Relaxed structures: In0.0625Ga0.9375N/Al0.5625Ga0.4375N on GaN(0001)

Each layer is strained to the substrate's lattice, and an alloy is one quasirandom cell.

A superlattice of the two layers (Al15Ga32InN48), relaxed in r2SCAN:
96
Lattice="6.364 0 0 -3.182 5.5114 0 0 0 30.8077" pbc="T T T"
N 3.179 1.835 0.648
N -1.589 4.594 0.636
N 1.59 4.59 0.642
N 0.003 1.837 0.708
Ga 1.598 0.912 1.313
Ga 4.767 0.913 1.305
Ga 0 3.682 1.31
Ga 3.184 3.675 1.289
N 3.183 3.674 3.248
N 1.593 0.916 3.271
N 4.772 0.917 3.267
N 0 3.676 3.269
Ga 0 1.836 3.906
Ga 3.183 1.843 3.898
Ga -1.596 4.589 3.901
Ga 1.597 4.589 3.898
N 0 1.836 5.88
N 3.182 1.847 5.854
N -1.6 4.587 5.856
N 1.6 4.587 5.854
Ga 1.605 0.91 6.489
Ga 4.758 0.91 6.49
Ga 0 3.69 6.49
Ga 3.182 3.674 6.521
N 1.684 0.865 8.434
N 4.679 0.864 8.434
N 0 3.781 8.435
N 3.181 3.673 8.503
Ga 3.182 1.827 9.138
Ga -1.583 4.597 9.136
Ga 1.582 4.597 9.138
In 0 1.836 9.175
N 3.182 1.832 11.123
N -1.588 4.595 11.119
N 1.587 4.595 11.122
N -0.001 1.837 11.299
Ga 1.607 0.907 11.815
Ga 4.755 0.908 11.82
Ga -0.002 3.694 11.815
Ga 3.182 3.675 11.764
N 3.183 3.676 13.735
N 1.599 0.911 13.771
N 4.764 0.913 13.781
N -0.003 3.686 13.771
Ga 0.002 1.84 14.39
Ga 3.179 1.845 14.404
Ga -1.597 4.589 14.411
Ga 1.595 4.587 14.406
N 0.035 1.859 16.361
N 3.146 1.865 16.363
N 1.595 4.549 16.368
N -1.596 4.59 16.383
Al 1.593 0.917 16.941
Al -0.002 3.676 16.948
Ga 4.771 0.92 16.951
Al 3.184 3.675 16.964
N 1.628 0.898 18.833
N -0.001 3.714 18.846
N 4.739 0.901 18.901
N 3.184 3.674 18.868
Al -1.59 4.599 19.445
Al 1.591 4.588 19.448
Ga 0.01 1.837 19.461
Al 3.173 1.838 19.453
N 3.142 1.816 21.35
N -1.592 4.639 21.348
N 1.59 4.594 21.339
N 0.036 1.817 21.409
Al 1.597 0.918 21.995
Ga 4.765 0.92 21.995
Ga -0.004 3.681 21.989
Ga 3.184 3.673 21.978
N 1.594 0.956 23.904
N -0.003 3.638 23.941
N 3.186 3.635 23.932
N 4.771 0.958 23.966
Al 0.009 1.834 24.531
Al 3.174 1.836 24.533
Ga -1.593 4.6 24.549
Ga 1.594 4.589 24.547
N 0.04 1.857 26.436
N 3.143 1.86 26.433
N -1.593 4.594 26.512
N 1.594 4.551 26.498
Al 1.594 0.923 27.053
Ga 4.771 0.926 27.053
Al 0 3.67 27.058
Al 3.183 3.667 27.068
N 1.629 0.902 28.947
N 4.739 0.902 29.003
N 0.001 3.711 28.951
N 3.184 3.67 28.971
Al -1.589 4.593 29.543
Ga 0.008 1.84 29.571
Al 3.178 1.839 29.562
Al 1.592 4.586 29.553
